Relaxed surfaces of Cu2SeTeSr2Ba2MgScO5F (P4/nmm)

Miller indices refer to the conventional cell with roughly a = 4.1 Å, c = 31.9 Å. A slab's termination, or an adsorbate's site, needn't be the most stable one. Unless it was free, the lattice is the bulk crystal's, which may come from another functional.

A (001) slab (4 Ba, 4 Cu, 2 F, 2 Mg, 10 O, 2 Sc, 2 Se, 4 Sr and 2 Te atoms), relaxed in r2SCAN+rVV10:
32
Lattice="4.0737 0 0 0 4.0737 0 0 0 45.4891" pbc="T T F"
F 1.018 1.018 7.605
Ba 3.055 3.055 8.091
Mg 1.018 1.018 9.741
O 3.055 1.018 9.809
O 1.018 3.055 9.809
Sr 3.055 3.055 11.412
Se 1.018 1.018 12.859
Cu 3.055 1.018 14.314
Cu 1.018 3.055 14.314
Te 3.055 3.055 15.977
Sr 1.018 1.018 17.653
O 3.055 1.018 19.192
O 1.018 3.055 19.192
Sc 3.055 3.055 19.519
Ba 1.018 1.018 21.322
O 3.055 3.055 21.524
O 1.018 1.018 23.965
Ba 3.055 3.055 24.167
Sc 1.018 1.018 25.97
O 3.055 1.018 26.297
O 1.018 3.055 26.297
Sr 3.055 3.055 27.836
Te 1.018 1.018 29.512
Cu 3.055 1.018 31.175
Cu 1.018 3.055 31.175
Se 3.055 3.055 32.63
Sr 1.018 1.018 34.077
O 3.055 1.018 35.68
O 1.018 3.055 35.68
Mg 3.055 3.055 35.748
Ba 1.018 1.018 37.398
F 3.055 3.055 37.884

A (001) slab (8 Ba, 8 Cu, 4 F, 4 Mg, 20 O, 4 Sc, 4 Se, 8 Sr and 4 Te atoms), relaxed in r2SCAN+rVV10 with the first 32 atoms held:
64
Lattice="4.0737 0 0 0 4.0737 0 0 0 77.3362" pbc="T T F"
O 1.018 1.018 23.937
Ba 3.055 3.055 24.141
Sc 1.018 1.018 25.925
O 3.055 1.018 26.235
O 1.018 3.055 26.235
Sr 3.055 3.055 27.74
Te 1.018 1.018 29.326
Cu 3.055 1.018 30.963
Cu 1.018 3.055 30.963
Se 3.055 3.055 32.399
Sr 1.018 1.018 33.782
O 3.055 1.018 35.343
O 1.018 3.055 35.343
Mg 3.055 3.055 35.376
Ba 1.018 1.018 37.039
F 3.055 3.055 37.589
F 1.018 1.018 39.747
Ba 3.055 3.055 40.297
Mg 1.018 1.018 41.961
O 3.055 1.018 41.993
O 1.018 3.055 41.993
Sr 3.055 3.055 43.554
Se 1.018 1.018 44.937
Cu 3.055 1.018 46.373
Cu 1.018 3.055 46.373
Te 3.055 3.055 48.01
Sr 1.018 1.018 49.596
O 3.055 1.018 51.102
O 1.018 3.055 51.102
Sc 3.055 3.055 51.411
Ba 1.018 1.018 53.196
O 3.055 3.055 53.399
F 1.018 1.018 7.554
Ba 3.055 3.055 8.041
Mg 1.018 1.018 9.69
O 3.055 1.018 9.758
O 1.018 3.055 9.758
Sr 3.055 3.055 11.362
Se 1.018 1.018 12.817
Cu 3.055 1.018 14.27
Cu 1.018 3.055 14.27
Te 3.055 3.055 15.932
Sr 1.018 1.018 17.62
O 3.055 1.018 19.16
O 1.018 3.055 19.16
Sc 3.055 3.055 19.489
Ba 1.018 1.018 21.291
O 3.055 3.055 21.493
O 1.018 1.018 55.843
Ba 3.055 3.055 56.045
Sc 1.018 1.018 57.847
O 3.055 1.018 58.177
O 1.018 3.055 58.177
Sr 3.055 3.055 59.716
Te 1.018 1.018 61.404
Cu 3.055 1.018 63.066
Cu 1.018 3.055 63.066
Se 3.055 3.055 64.519
Sr 1.018 1.018 65.974
O 3.055 1.018 67.578
O 1.018 3.055 67.578
Mg 3.055 3.055 67.646
Ba 1.018 1.018 69.295
F 3.055 3.055 69.782
